Relaxed structures from a DFT study of W on Al's site in YAl3N4 (Cm)

They can include metastable forms and reference structures, such as a clean host or a free molecule. Learned potentials proposed many of the starting structures, and made any amorphous part.

A periodic cell (Al26N36WY9, charge +3), relaxed in r2SCAN:
72
Lattice="0 -9.8123 0 9.1326 0 5.0285 -8.6343 -4.9061 5.0669" pbc="T T T"
Y -0.007 -9.814 0.004
N 0.149 -4.908 1.348
N 0.17 -8.181 1.377
N 0.168 -1.633 1.377
Al 1.917 -8.181 1.974
Al 1.916 -1.632 1.97
Al 1.855 -4.907 2.083
Al -1.349 -8.092 2.406
Al -1.34 -4.906 2.442
Al -1.351 -1.721 2.408
N 4.725 -8.172 3.419
N 4.722 -4.908 3.422
N 4.722 -1.643 3.417
N -1.15 -9.812 3.461
N -1.2 -6.538 3.46
N -1.2 -3.275 3.461
N -4.666 -9.811 3.931
N 1.254 -11.398 3.962
N 1.254 -8.228 3.963
N -4.648 -6.538 3.957
N 1.305 -4.906 3.971
N -4.649 -3.273 3.957
Al 6.337 -8.181 4.447
Al -5.526 -4.907 4.447
Al 6.335 -1.633 4.446
Al -5.517 -11.462 4.473
W 0.415 -9.814 4.522
Al -5.518 -8.162 4.474
Al 0.355 -6.455 4.525
Al 6.332 -4.907 4.451
Al 0.355 -3.359 4.526
Y 3.274 -8.145 5.036
Y 3.253 -4.905 5.048
Y 3.272 -1.669 5.037
Y -8.617 -11.449 5.064
Y -2.766 -9.816 5.059
Y -8.619 -8.179 5.065
Y -2.74 -6.531 5.053
Y -2.741 -3.283 5.054
N 3.377 -9.811 6.327
N -2.572 -11.44 6.381
N 0.049 -9.816 6.419
N -2.573 -8.189 6.38
N 3.365 -6.544 6.388
N -2.548 -4.908 6.396
N 3.363 -3.266 6.389
N -5.811 -11.447 6.521
N -5.81 -8.179 6.521
N 6.044 -8.177 6.512
N 0.107 -6.542 6.503
N -5.792 -4.906 6.512
N 6.036 -4.904 6.499
N 0.106 -3.273 6.504
N 6.044 -1.633 6.511
Al 5.077 -9.812 7.107
Al 5.065 -6.526 7.133
Al -0.861 -4.907 7.15
Al 5.063 -3.282 7.132
Al -0.909 -11.527 7.163
Al -0.912 -8.096 7.163
Al -4.04 -11.44 7.51
Al -4.04 -8.188 7.51
Al 1.884 -6.535 7.496
Al -4.015 -4.907 7.514
Al 1.883 -3.276 7.497
Al 2.055 -9.811 7.582
N 2 -11.448 8.471
N 2 -8.175 8.471
N 1.981 -4.906 8.479
N -1.412 -11.453 9.005
N -1.414 -8.172 9.006
N -1.425 -4.907 9.008

A periodic cell (Al26N36WY9, charge +1), relaxed in r2SCAN:
72
Lattice="0 -9.8123 0 9.1326 0 5.0285 -8.6343 -4.9061 5.0669" pbc="T T T"
Y -0.012 -9.811 0.027
N 0.193 -8.127 1.317
N 0.192 -1.682 1.32
N 0.136 -4.906 1.352
Al 1.885 -8.146 2.027
Al 1.885 -1.665 2.025
Al 1.845 -4.906 2.093
Al -1.305 -8.114 2.399
Al -1.382 -4.906 2.425
Al -1.308 -1.693 2.402
N -1.106 -9.808 3.265
N 4.7 -8.163 3.43
N -1.261 -6.514 3.444
N 4.721 -4.908 3.425
N -1.26 -3.296 3.443
N 4.698 -1.652 3.43
N -4.586 -9.811 3.973
N 1.151 -8.078 3.956
N -4.65 -6.532 3.955
N 1.283 -4.904 3.971
N -4.651 -3.28 3.955
N 1.149 -1.733 3.962
N 7.195 0 3.961
Al -5.487 -11.445 4.487
Al -5.489 -8.18 4.488
Al 6.313 -8.175 4.473
Al 0.32 -6.452 4.501
Al -5.535 -4.907 4.463
Al 6.319 -4.907 4.455
Al 0.317 -3.362 4.504
Al 6.313 -1.638 4.47
W 0.483 -9.816 4.594
Y 3.164 -11.418 5.01
Y -2.604 -9.818 4.976
Y 3.164 -8.205 5.008
Y 3.235 -4.907 5.041
Y -2.748 -13.091 5.062
Y -2.748 -6.537 5.064
N -2.545 -11.421 6.375
N 3.468 -9.813 6.384
N -2.545 -8.212 6.374
N 3.351 -6.571 6.361
N -2.569 -4.908 6.411
N 3.349 -3.244 6.361
N -5.798 -11.435 6.527
N -5.797 -8.189 6.529
N 6.067 -8.161 6.504
N 0.095 -6.53 6.53
N -5.82 -4.907 6.549
N 6.002 -4.905 6.471
N 0.095 -3.286 6.53
N 6.068 -1.65 6.501
N 0.204 -9.816 6.57
Al 5.137 -9.812 7.114
Al 5.056 -6.549 7.111
Al 5.054 -3.261 7.112
Al -0.882 -11.506 7.168
Al -0.883 -8.119 7.169
Al -0.877 -4.908 7.171
Al -4.028 -11.426 7.503
Al 2.046 -9.813 7.548
Al -4.028 -8.2 7.504
Al 1.896 -6.543 7.498
Al -4.042 -4.907 7.528
Al 1.894 -3.271 7.498
N 2.042 -11.445 8.482
N 2.042 -8.182 8.482
N 1.979 -4.907 8.486
N -1.428 -11.453 9.009
N -1.427 -8.172 9.01
Y 0.518 -11.422 10.059
Y 0.519 -8.201 10.061

A periodic cell (Al26N36WY9, charge +1, atomic moments summing to 1.7 μB), relaxed in r2SCAN:
72
Lattice="0 -9.8123 0 9.1326 0 5.0285 -8.6343 -4.9061 5.0669" pbc="T T T"
N 0.162 -8.16 1.318
N 0.165 -1.647 1.325
N 0.146 -4.906 1.351
Al 1.872 -8.154 2.023
Al 1.875 -1.656 2.027
Al 1.854 -4.906 2.082
Al -1.31 -8.139 2.429
Al -1.357 -4.905 2.434
Al -1.31 -1.666 2.433
N -1.128 -9.806 3.396
N 4.717 -8.17 3.414
N -1.23 -6.525 3.439
N 4.713 -4.908 3.426
N -1.227 -3.282 3.439
N 4.719 -1.645 3.412
N -4.631 -9.811 3.95
N 1.264 -8.083 3.905
N 1.268 -1.727 3.919
N -4.64 -6.538 3.963
N 1.296 -4.906 3.957
N -4.64 -3.275 3.964
Al -5.507 -11.453 4.485
Al -5.509 -8.172 4.486
Al 6.318 -8.183 4.465
Al 0.366 -6.481 4.47
Al -5.524 -4.907 4.467
Al 6.317 -4.907 4.458
Al 0.368 -3.333 4.474
Al 6.32 -1.63 4.463
W 0.516 -9.813 4.639
Y -2.688 -9.815 5.006
Y 3.218 -8.166 5.013
Y 3.228 -4.91 5.048
Y 3.228 -1.649 5.017
Y -2.724 -6.539 5.053
Y -2.724 -3.278 5.051
N -2.562 -11.428 6.377
N 3.366 -9.813 6.359
N -2.562 -8.203 6.378
N 3.364 -6.558 6.378
N -2.559 -4.909 6.396
N 3.365 -3.261 6.379
N -5.804 -11.439 6.514
N -5.803 -8.185 6.515
N 6.043 -8.181 6.507
N 0.098 -6.542 6.514
N -5.815 -4.906 6.529
N 6.019 -4.905 6.485
N 0.098 -3.275 6.514
N 6.044 -1.629 6.507
N 0.107 -9.816 6.594
Al 5.069 -9.811 7.102
Al 5.065 -6.544 7.126
Al 5.066 -3.267 7.127
Al -0.901 -11.505 7.175
Al -0.901 -8.121 7.175
Al -0.867 -4.907 7.153
Al -4.04 -11.434 7.498
Al -4.04 -8.193 7.499
Al 1.89 -6.545 7.492
Al -4.036 -4.907 7.509
Al 1.89 -3.27 7.493
Al 1.985 -9.814 7.562
N 2.018 -11.453 8.487
N 2.016 -8.175 8.487
N 1.996 -4.908 8.47
N -1.436 -11.455 9.016
N -1.434 -8.17 9.017
N -1.429 -4.906 9.016
Y 0.507 -11.43 10.079
Y 0.508 -8.19 10.084
Y 0.503 -4.907 10.088

A periodic cell (Al26N36WY9, charge -1, atomic moments summing to 1.6 μB), relaxed in r2SCAN:
72
Lattice="0 -9.8123 0 9.1326 0 5.0285 -8.6343 -4.9061 5.0669" pbc="T T T"
Y -0.049 -9.812 0.094
N 0.127 -4.906 1.316
N 0.173 -8.123 1.368
N 0.173 -1.688 1.367
Al 1.879 -8.148 2.091
Al 1.83 -4.905 2.073
Al 1.877 -1.659 2.09
Al -3.704 -9.815 2.218
Al -1.419 -8.095 2.326
Al -1.419 -1.716 2.326
Al -1.352 -4.906 2.436
N -1.819 -9.811 2.868
N 4.689 -8.166 3.403
N -1.232 -6.541 3.437
N 4.73 -4.905 3.428
N -1.233 -3.272 3.435
N 4.688 -1.643 3.401
N 1.239 -4.903 3.938
N 1.341 -8.089 3.971
N -4.641 -6.521 3.965
N -4.643 -3.289 3.964
N 1.334 -1.717 3.972
N -4.496 -9.811 4.148
Al 6.303 -8.145 4.435
Al 6.302 -1.668 4.434
Al -5.444 -11.416 4.507
Al -5.445 -8.207 4.507
Al 0.373 -6.521 4.475
Al -5.548 -4.906 4.493
Al 6.327 -4.906 4.467
Al 0.37 -3.29 4.476
W 0.822 -9.809 4.871
Y -2.404 -9.813 5.003
Y 3.176 -4.909 4.988
Y -2.728 -6.54 5.052
Y -2.729 -3.273 5.05
Y 3.338 -11.38 5.174
Y 3.341 -8.248 5.178
N -2.566 -11.449 6.388
N -2.566 -8.179 6.389
N 5.997 -8.002 6.361
N 3.318 -6.49 6.388
N -2.571 -4.906 6.402
N 3.316 -3.325 6.388
N 5.998 -1.814 6.359
N -5.819 -11.437 6.543
N -5.82 -8.185 6.544
N 0.091 -6.539 6.532
N -5.833 -4.904 6.536
N 6.022 -4.906 6.497
N 0.091 -3.273 6.532
N 3.702 -9.818 6.59
N 0.055 -9.813 6.732
Al 5.036 -6.496 7.1
Al 5.034 -3.316 7.099
Al -0.899 -11.489 7.187
Al -0.9 -8.135 7.187
Al -0.876 -4.906 7.166
Al -4.053 -11.43 7.49
Al 2.085 -9.813 7.507
Al -4.054 -8.194 7.49
Al 1.877 -6.532 7.519
Al -4.063 -4.905 7.512
Al 1.876 -3.281 7.519
N 2.08 -11.447 8.488
N 2.081 -8.178 8.488
N 1.94 -4.907 8.542
N -1.412 -11.444 9.014
N -1.413 -8.179 9.014
N -1.445 -4.906 9.022
Y 0.546 -11.444 10.052
Y 0.546 -8.18 10.051

A periodic cell (Al26N36WY9, charge -3), relaxed in r2SCAN:
72
Lattice="0 -9.8123 0 9.1326 0 5.0285 -8.6343 -4.9061 5.0669" pbc="T T T"
Y -0.05 -9.817 0.07
N 0.158 -8.114 1.324
N 0.107 -4.907 1.284
N 0.16 -1.703 1.324
Al 1.852 -8.14 2.099
Al 1.802 -4.906 2.053
Al 1.851 -1.67 2.1
Al -3.692 -9.815 2.253
Al -1.423 -8.095 2.3
Al -1.424 -1.721 2.297
Al -1.366 -4.908 2.409
N -1.808 -9.814 2.834
N 4.671 -8.172 3.389
N -1.253 -6.538 3.403
N 4.694 -4.908 3.426
N -1.253 -3.279 3.4
N 4.67 -1.642 3.387
N 1.351 -8.064 3.933
N 1.192 -4.903 3.916
N 1.348 -1.744 3.935
N 7.172 -9.811 3.952
N -4.645 -6.52 3.952
N -4.648 -3.29 3.952
N -4.431 -9.811 4.167
Al 6.272 -8.143 4.436
Al 0.36 -6.557 4.435
Al 0.358 -3.253 4.437
Al 6.272 -1.668 4.433
Al -5.44 -11.387 4.474
Al -5.441 -8.236 4.476
Al -5.559 -4.906 4.481
Al 6.295 -4.906 4.458
W 0.843 -9.81 4.929
Y -2.729 -13.074 5.034
Y -2.232 -9.814 5.026
Y -2.729 -6.549 5.037
Y 3.13 -4.91 4.974
Y 3.301 -11.35 5.175
Y 3.303 -8.277 5.178
N -2.621 -11.46 6.384
N -2.621 -8.169 6.383
N 6.002 -7.981 6.356
N 3.306 -6.479 6.378
N -2.596 -4.905 6.388
N 3.305 -3.336 6.377
N 6.002 -1.835 6.353
N -5.846 -11.431 6.525
N -5.843 -8.194 6.526
N 0.061 -6.539 6.537
N -5.855 -4.906 6.51
N 6.007 -4.907 6.484
N 0.061 -3.273 6.537
N 3.748 -9.816 6.61
N -0.082 -9.812 6.788
Al 5.02 -6.495 7.084
Al 5.019 -3.318 7.083
Al -0.948 -11.475 7.18
Al -0.949 -8.149 7.179
Al -0.899 -4.906 7.156
Al 1.993 -9.813 7.341
Al -4.097 -11.435 7.479
Al -4.095 -8.193 7.478
Al 1.863 -6.554 7.501
Al -4.097 -4.907 7.504
Al 1.862 -3.259 7.499
N 2.086 -11.434 8.466
N 2.088 -8.191 8.467
N 1.933 -4.906 8.521
N -1.45 -11.448 9.013
N -1.452 -8.174 9.011
Y 0.539 -11.434 10
Y 0.538 -8.191 9.997

A periodic cell (Al26N36WY9, charge -3, atomic moments summing to 1.5 μB), relaxed in r2SCAN:
72
Lattice="0 -9.8123 0 9.1326 0 5.0285 -8.6343 -4.9061 5.0669" pbc="T T T"
Y -0.038 -9.813 0.055
N 0.163 -8.119 1.313
N 0.116 -4.904 1.285
N 0.164 -1.691 1.325
Al 1.861 -8.148 2.093
Al 1.808 -4.907 2.067
Al 1.856 -1.659 2.109
Al -3.695 -9.809 2.238
Al -1.403 -8.102 2.319
Al -1.408 -1.713 2.317
Al -1.35 -4.908 2.421
N -1.801 -9.815 2.868
N 4.669 -8.178 3.414
N -1.232 -6.535 3.4
N 4.686 -4.911 3.447
N -1.231 -3.276 3.406
N 4.666 -1.633 3.415
N 1.4 -8.069 3.895
N 1.193 -4.905 3.927
N 1.38 -1.727 3.928
N 7.166 -9.807 3.966
N 7.175 -6.554 3.959
N -4.612 -6.52 3.971
N -4.619 -3.287 3.964
N -4.463 -9.809 4.148
Al 0.382 -6.612 4.44
Al 0.386 -3.228 4.433
Al 6.274 -1.665 4.449
Al -5.426 -11.401 4.51
Al -5.425 -8.217 4.518
Al 6.268 -8.147 4.463
Al -5.525 -4.906 4.502
Al 6.301 -4.903 4.461
Y -2.337 -9.811 5.029
Y -2.684 -6.562 5.049
Y 3.124 -4.916 4.99
Y -2.696 -3.263 5.041
W 0.702 -9.791 5.081
Y 3.27 -11.369 5.161
Y 3.262 -8.257 5.158
N -2.625 -11.461 6.405
N -2.637 -8.176 6.416
N 6.01 -7.999 6.38
N 3.32 -6.496 6.392
N -2.581 -4.909 6.398
N 3.318 -3.326 6.383
N 6.007 -1.817 6.372
N -5.835 -11.431 6.523
N -5.836 -8.192 6.534
N -5.831 -4.905 6.512
N 6.014 -4.905 6.49
N 3.729 -9.815 6.584
N 0.084 -6.511 6.581
N 0.079 -3.277 6.565
N -0.049 -9.834 6.907
Al 5.038 -6.504 7.098
Al 5.035 -3.313 7.092
Al -0.951 -11.496 7.19
Al -0.932 -8.142 7.156
Al -0.885 -4.903 7.175
Al -4.1 -11.44 7.498
Al 2.07 -9.811 7.45
Al -4.104 -8.189 7.504
Al 1.877 -6.546 7.524
Al -4.079 -4.908 7.511
Al 1.881 -3.269 7.521
N 2.113 -11.447 8.49
N 2.112 -8.18 8.501
N 1.975 -4.906 8.537
N -1.455 -8.164 9.012
Y 0.533 -11.432 10.001
Y 0.528 -8.184 10.005

A periodic cell (Al26N36WY9, charge -2, atomic moments summing to 0.8 μB), relaxed in r2SCAN:
72
Lattice="0 -9.8123 0 9.1326 0 5.0285 -8.6343 -4.9061 5.0669" pbc="T T T"
Y -0.037 -9.811 0.079
N 0.122 -4.906 1.31
N 0.175 -1.692 1.349
N 0.172 -8.121 1.352
Al 1.868 -8.145 2.12
Al 1.821 -4.905 2.074
Al 1.868 -1.662 2.118
Al -3.7 -9.813 2.228
Al -1.418 -8.096 2.313
Al -1.417 -1.722 2.31
Al -1.358 -4.909 2.429
N -1.812 -9.816 2.833
N 4.689 -8.169 3.403
N -1.241 -6.543 3.421
N 4.715 -4.907 3.44
N -1.24 -3.276 3.419
N 4.687 -1.642 3.4
N 1.208 -4.902 3.934
N 7.186 -9.811 3.961
N 1.362 -8.081 3.96
N -4.631 -6.52 3.971
N -4.632 -3.288 3.97
N 1.359 -1.722 3.959
N -4.457 -9.812 4.151
Al 6.296 -8.139 4.44
Al 0.375 -6.556 4.448
Al 0.375 -3.252 4.449
Al 6.293 -1.67 4.439
Al -5.43 -11.403 4.512
Al -5.429 -8.22 4.512
Al -5.539 -4.904 4.505
Al 6.318 -4.903 4.469
Y -2.313 -9.811 4.997
W 0.805 -9.812 4.961
Y 3.151 -4.907 4.987
Y -2.707 -13.075 5.051
Y -2.708 -6.546 5.053
Y 3.311 -11.382 5.166
Y 3.311 -8.249 5.167
N -2.586 -11.438 6.395
N -2.586 -8.186 6.396
N 5.999 -7.99 6.359
N 3.318 -6.487 6.394
N -2.571 -4.903 6.402
N 3.317 -3.33 6.393
N 5.999 -1.822 6.359
N -5.827 -11.435 6.543
N -5.827 -8.188 6.541
N 0.091 -6.538 6.548
N -5.837 -4.904 6.534
N 6.017 -4.907 6.493
N 0.091 -3.271 6.547
N 3.713 -9.817 6.588
N 0.048 -9.81 6.782
Al 5.035 -6.496 7.102
Al 5.034 -3.317 7.1
Al -0.912 -11.483 7.176
Al -0.912 -8.137 7.177
Al -0.875 -4.904 7.17
Al -4.07 -11.43 7.493
Al 2.079 -9.815 7.472
Al -4.071 -8.196 7.492
Al 1.882 -6.544 7.53
Al -4.07 -4.906 7.513
Al 1.881 -3.271 7.527
N 2.099 -11.444 8.499
N 2.101 -8.185 8.499
N 1.955 -4.907 8.542
N -1.421 -11.443 9.008
N -1.423 -8.175 9.007
Y 0.547 -11.437 10.036
Y 0.546 -8.188 10.034

A periodic cell (Al26N36WY9, charge -2, atomic moments summing to 2.2 μB), relaxed in r2SCAN:
72
Lattice="0 -9.8123 0 9.1326 0 5.0285 -8.6343 -4.9061 5.0669" pbc="T T T"
Y -0.044 -9.81 0.085
N 0.169 -8.113 1.348
N 0.127 -4.904 1.305
N 0.172 -1.693 1.35
Al 1.878 -8.136 2.087
Al 1.824 -4.904 2.072
Al 1.878 -1.67 2.091
Al -3.724 -9.811 2.23
Al -1.424 -8.093 2.313
Al -1.424 -1.718 2.313
Al -1.35 -4.905 2.432
N -1.815 -9.812 2.835
N 4.681 -8.172 3.404
N -1.238 -6.537 3.417
N 4.713 -4.908 3.444
N -1.238 -3.272 3.42
N 4.679 -1.642 3.405
N 1.372 -8.055 3.934
N 1.21 -4.903 3.931
N 1.371 -1.749 3.942
N 7.18 -9.812 3.965
N -4.622 -6.52 3.973
N -4.622 -3.29 3.972
N -4.464 -9.812 4.144
Al 6.29 -8.143 4.442
Al 6.289 -1.67 4.441
Al -5.428 -11.408 4.505
Al -5.427 -8.216 4.506
Al 0.372 -6.548 4.465
Al -5.532 -4.905 4.505
Al 6.317 -4.905 4.472
Al 0.374 -3.261 4.466
W 0.785 -9.805 4.811
Y -2.326 -9.812 5.007
Y 3.146 -4.908 4.983
Y -2.703 -13.073 5.058
Y -2.701 -6.556 5.058
Y 3.315 -11.389 5.175
Y 3.314 -8.237 5.173
N -2.568 -11.438 6.405
N -2.57 -8.19 6.409
N 5.979 -8.003 6.364
N 3.32 -6.483 6.397
N -2.571 -4.908 6.403
N 3.32 -3.333 6.397
N 5.981 -1.809 6.363
N -5.815 -11.433 6.534
N -5.816 -8.189 6.535
N -5.834 -4.905 6.528
N 6.021 -4.906 6.498
N 3.666 -9.814 6.595
N 0.094 -6.53 6.554
N 0.094 -3.282 6.554
N 0.075 -9.815 6.85
Al 5.037 -6.493 7.105
Al 5.037 -3.321 7.104
Al -0.881 -11.459 7.184
Al -0.88 -8.167 7.181
Al -0.875 -4.907 7.175
Al -4.056 -11.427 7.494
Al 2.018 -9.814 7.493
Al -4.058 -8.199 7.495
Al 1.88 -6.533 7.529
Al -4.068 -4.907 7.513
Al 1.88 -3.283 7.528
N 2.101 -11.455 8.494
N 2.101 -8.174 8.497
N 1.959 -4.908 8.553
N -1.433 -11.451 9.023
N -1.433 -8.172 9.022
Y 0.541 -11.431 10.026
Y 0.54 -8.188 10.028

A periodic cell (Al26N36WY9, atomic moments summing to 0.8 μB), relaxed in r2SCAN:
72
Lattice="0 -9.8123 0 9.1326 0 5.0285 -8.6343 -4.9061 5.0669" pbc="T T T"
Y -0.03 -9.811 0.057
N 0.172 -8.127 1.342
N 0.136 -4.906 1.283
N 0.173 -1.685 1.339
N 2.797 -6.563 1.541
N 2.797 -3.248 1.541
Al 1.854 -8.172 2.102
Al 1.819 -4.906 2.082
Al 1.854 -1.637 2.099
Al -1.388 -8.082 2.332
Al -1.387 -1.735 2.329
Al -1.346 -4.908 2.402
N -1.821 -9.815 2.887
N -1.213 -6.525 3.418
N 4.709 -4.908 3.431
N -1.213 -3.292 3.416
N 4.654 -1.642 3.449
N 4.655 -8.172 3.451
N 1.253 -4.901 3.945
N 7.184 -9.809 3.963
N 1.266 -8.129 3.959
N -4.605 -6.503 3.989
N -4.605 -3.307 3.987
N 1.258 -1.673 3.956
N -4.759 -9.811 4.171
Al 6.301 -8.128 4.416
Al 6.318 -4.904 4.439
Al 6.3 -1.681 4.415
Al 0.369 -6.509 4.468
Al -5.529 -4.905 4.507
Al 0.366 -3.299 4.469
Al -5.451 -11.541 4.672
Al -5.452 -8.082 4.672
W 0.661 -9.809 4.802
Y -2.618 -9.812 4.964
Y -2.681 -6.508 5.048
Y 3.195 -4.906 5.017
Y -2.681 -3.302 5.047
Y 3.24 -11.373 5.165
Y 3.243 -8.255 5.17
N 6.069 -7.982 6.339
N 6.07 -1.83 6.338
N -2.651 -11.452 6.356
N -2.65 -8.172 6.357
N 3.335 -6.518 6.398
N -2.573 -4.904 6.443
N 3.334 -3.295 6.397
N -0.174 -9.811 6.458
N 3.852 -9.818 6.49
N 0.088 -6.548 6.528
N -5.838 -4.905 6.549
N 6.02 -4.906 6.477
N 0.088 -3.261 6.528
Al 5.597 -9.813 7.022
Al -0.963 -11.495 7.119
Al -0.963 -8.126 7.119
Al 5.059 -6.508 7.099
Al 5.059 -3.304 7.097
Al -0.87 -4.905 7.18
Al -4.081 -11.45 7.529
Al -4.081 -8.177 7.529
Al 1.894 -6.545 7.537
Al -4.07 -4.907 7.539
Al 1.894 -3.271 7.535
Al 2.833 -9.815 7.963
N 2.153 -11.472 8.541
N 2.153 -8.159 8.541
N 1.97 -4.908 8.529
N -1.422 -11.428 8.947
N -1.423 -8.19 8.947
Y 0.529 -11.444 10.014
Y 0.528 -8.18 10.015

A periodic cell (Al26N36WY9, charge +2, atomic moments summing to 0.9 μB), relaxed in r2SCAN:
72
Lattice="0 -9.8123 0 9.1326 0 5.0285 -8.6343 -4.9061 5.0669" pbc="T T T"
Y -0.003 -0.004 0.002
N 0.176 -8.161 1.344
N 0.143 -4.907 1.346
N 0.175 -1.653 1.346
Al 1.898 -8.164 1.999
Al 1.898 -1.651 2
Al 1.85 -4.907 2.083
Al -1.337 -8.108 2.397
Al -1.36 -4.907 2.431
Al -1.337 -1.705 2.399
N -1.147 -9.812 3.362
N 4.714 -8.167 3.414
N -1.231 -6.53 3.444
N 4.72 -4.909 3.421
N -1.231 -3.284 3.445
N 4.713 -1.648 3.415
N -4.644 -9.812 3.934
N 1.207 -8.147 3.961
N -4.648 -6.538 3.954
N 1.294 -4.907 3.965
N -4.649 -3.277 3.955
N 1.207 -1.666 3.963
Al -5.512 -11.455 4.469
W 0.42 -9.813 4.541
Al -5.514 -8.171 4.47
Al 6.324 -8.179 4.45
Al 0.341 -6.462 4.503
Al -5.53 -4.908 4.45
Al 6.325 -4.907 4.451
Al 0.342 -3.352 4.504
Al 6.324 -1.636 4.451
Y -2.713 -9.817 5.007
Y 3.228 -8.155 5.016
Y 3.241 -4.905 5.042
Y 3.228 -1.655 5.017
Y -2.741 -6.537 5.054
Y -2.741 -3.282 5.053
N 3.383 -9.812 6.331
N -2.556 -11.427 6.371
N -2.558 -8.205 6.372
N 3.362 -6.555 6.373
N -2.558 -4.909 6.398
N 3.361 -3.258 6.374
N -5.805 -11.442 6.515
N 0.149 -9.817 6.519
N -5.805 -8.185 6.517
N 6.044 -8.177 6.499
N 0.098 -6.538 6.51
N -5.81 -4.907 6.53
N 6.019 -4.905 6.482
N 0.097 -3.279 6.51
N 6.045 -1.636 6.499
Al 5.076 -9.813 7.093
Al 5.063 -6.538 7.122
Al 5.062 -3.273 7.123
Al -0.891 -11.506 7.161
Al -0.893 -8.12 7.161
Al -0.868 -4.908 7.154
Al -4.033 -11.432 7.499
Al 2.002 -9.814 7.544
Al -4.034 -8.196 7.501
Al 1.885 -6.541 7.489
Al -4.028 -4.908 7.512
Al 1.885 -3.274 7.489
N 2.012 -11.449 8.47
N 2.012 -8.178 8.469
N 1.983 -4.907 8.473
N -1.422 -11.453 9.004
N -1.421 -8.173 9.005
N -1.431 -4.906 9.014
Y 0.515 -11.434 10.076
Y 0.515 -8.191 10.077

A periodic cell (Al26N36WY9, charge +3), relaxed in r2SCAN:
72
Lattice="0 -9.8123 0 9.1326 0 5.0285 -8.6343 -4.9061 5.0669" pbc="T T T"
N 0.173 -8.19 1.333
N 0.155 -4.908 1.332
N 0.172 -1.625 1.332
Al 1.809 -8.078 2.139
Al 1.833 -4.907 2.098
Al 1.808 -1.735 2.136
Al -1.314 -8.188 2.445
Al -1.326 -4.909 2.429
Al -1.314 -1.628 2.447
N -1.196 -9.814 3.427
N 4.733 -8.182 3.422
N -1.196 -6.552 3.417
N 4.702 -4.908 3.435
N -1.198 -3.267 3.418
N 4.736 -1.633 3.423
N -4.609 -9.815 3.977
N 1.304 -8.169 3.98
N -4.616 -6.545 3.956
N 1.279 -4.907 3.958
N -4.621 -3.272 3.955
N 1.302 -1.646 3.977
Al -5.497 -4.91 4.314
Al -5.52 -11.441 4.463
Al 0.407 -9.815 4.475
Al -5.518 -8.188 4.463
Al 6.388 -8.154 4.529
Al 0.403 -6.536 4.471
Al 6.32 -4.908 4.467
Al 0.402 -3.281 4.471
Al 6.387 -1.659 4.532
Y -2.668 -9.81 5.047
Y -2.681 -6.563 4.987
Y -2.684 -3.248 4.984
Y 9.116 -0.001 5.019
Y 3.208 -11.469 5.097
Y 3.21 -8.166 5.101
Y 3.197 -4.913 5.052
N -2.592 -11.484 6.39
N 3.353 -9.819 6.395
N -2.591 -8.142 6.39
N 3.363 -6.538 6.406
N -2.583 -4.906 6.435
N 3.36 -3.285 6.404
N -5.817 -11.444 6.538
N 0.076 -9.813 6.507
N -5.817 -8.183 6.538
N 6.029 -8.184 6.479
N 0.085 -6.536 6.511
N 6.034 -4.908 6.489
N 0.085 -3.279 6.51
N 6.03 -1.634 6.483
N -5.709 -4.909 6.592
Al -0.873 -11.45 7.137
Al 5.067 -9.816 7.139
Al -0.873 -8.176 7.139
Al 5.085 -6.538 7.106
Al 5.082 -3.28 7.106
Al -0.758 -4.908 7.158
Al -4.079 -11.373 7.458
Al 1.853 -9.816 7.495
Al -4.078 -8.255 7.457
Al 1.87 -6.56 7.495
W -4.041 -4.907 7.543
Al 1.869 -3.259 7.496
N 2 -11.447 8.473
N 2.002 -8.185 8.473
N 1.972 -4.91 8.472
N -1.438 -11.454 9.006
N -1.439 -8.171 9.007
N -1.476 -4.907 8.978
Y 0.51 -11.443 10.083
Y 0.511 -8.186 10.083

A periodic cell (Al26N36WY9, charge +1), relaxed in r2SCAN:
72
Lattice="0 -9.8123 0 9.1326 0 5.0285 -8.6343 -4.9061 5.0669" pbc="T T T"
Y 0.04 -9.813 0.057
N 0.152 -8.145 1.361
N 0.131 -4.906 1.365
N 0.153 -1.668 1.362
N 2.762 -9.813 1.575
Al 1.829 -4.905 2.104
Al 1.807 -8.095 2.152
Al 1.809 -1.717 2.151
W 4.501 -9.804 2.528
Al -1.332 -8.162 2.467
Al -1.343 -4.907 2.478
Al -1.331 -1.651 2.467
N 4.757 -8.04 3.331
N 4.762 -1.771 3.326
N -1.147 -9.812 3.402
N 4.721 -4.907 3.423
N -1.235 -6.543 3.488
N -1.238 -3.272 3.488
N -4.62 -9.813 3.971
N 7.225 -9.811 4.018
N 1.31 -8.148 4.003
N -4.626 -6.541 3.976
N 1.278 -4.906 3.973
N -4.625 -3.276 3.979
N 1.308 -1.664 4.002
Al -5.517 -4.908 4.37
Al -5.517 -11.439 4.477
Al 0.438 -9.813 4.484
Al -5.518 -8.189 4.478
Al 6.374 -8.152 4.488
Al 0.402 -6.535 4.513
Al 6.333 -4.907 4.457
Al 0.4 -3.278 4.512
Al 6.374 -1.661 4.483
Y -2.654 -9.815 4.973
Y 3.286 -8.201 5.027
Y 3.216 -4.906 5.043
Y 3.287 -1.612 5.018
Y -8.617 -11.433 5.063
Y -8.617 -8.192 5.062
Y -2.714 -6.499 5.114
Y -2.713 -3.317 5.118
N -2.54 -11.427 6.348
N -2.539 -8.201 6.343
N 3.345 -9.816 6.405
N 3.375 -6.551 6.381
N 3.376 -3.257 6.381
N -5.825 -11.428 6.524
N 0.115 -9.813 6.516
N -5.822 -8.198 6.523
N 6.022 -8.172 6.489
N 0.131 -6.55 6.537
N 6.033 -4.906 6.502
N 0.128 -3.266 6.535
N 6.025 -1.642 6.489
N -2.439 -4.912 6.592
Al -0.847 -11.438 7.13
Al 5.053 -9.815 7.126
Al -0.847 -8.189 7.129
Al 5.073 -6.539 7.126
Al 5.074 -3.272 7.126
Al -0.712 -4.909 7.224
Al -4.045 -11.35 7.425
Al -4.04 -8.274 7.426
Al 1.874 -9.816 7.494
Al 1.895 -6.572 7.487
Al 1.895 -3.243 7.486
N 2.011 -11.446 8.49
N 2.01 -8.184 8.488
N 1.975 -4.907 8.465
N -1.41 -11.442 9.002
N -1.41 -8.185 9
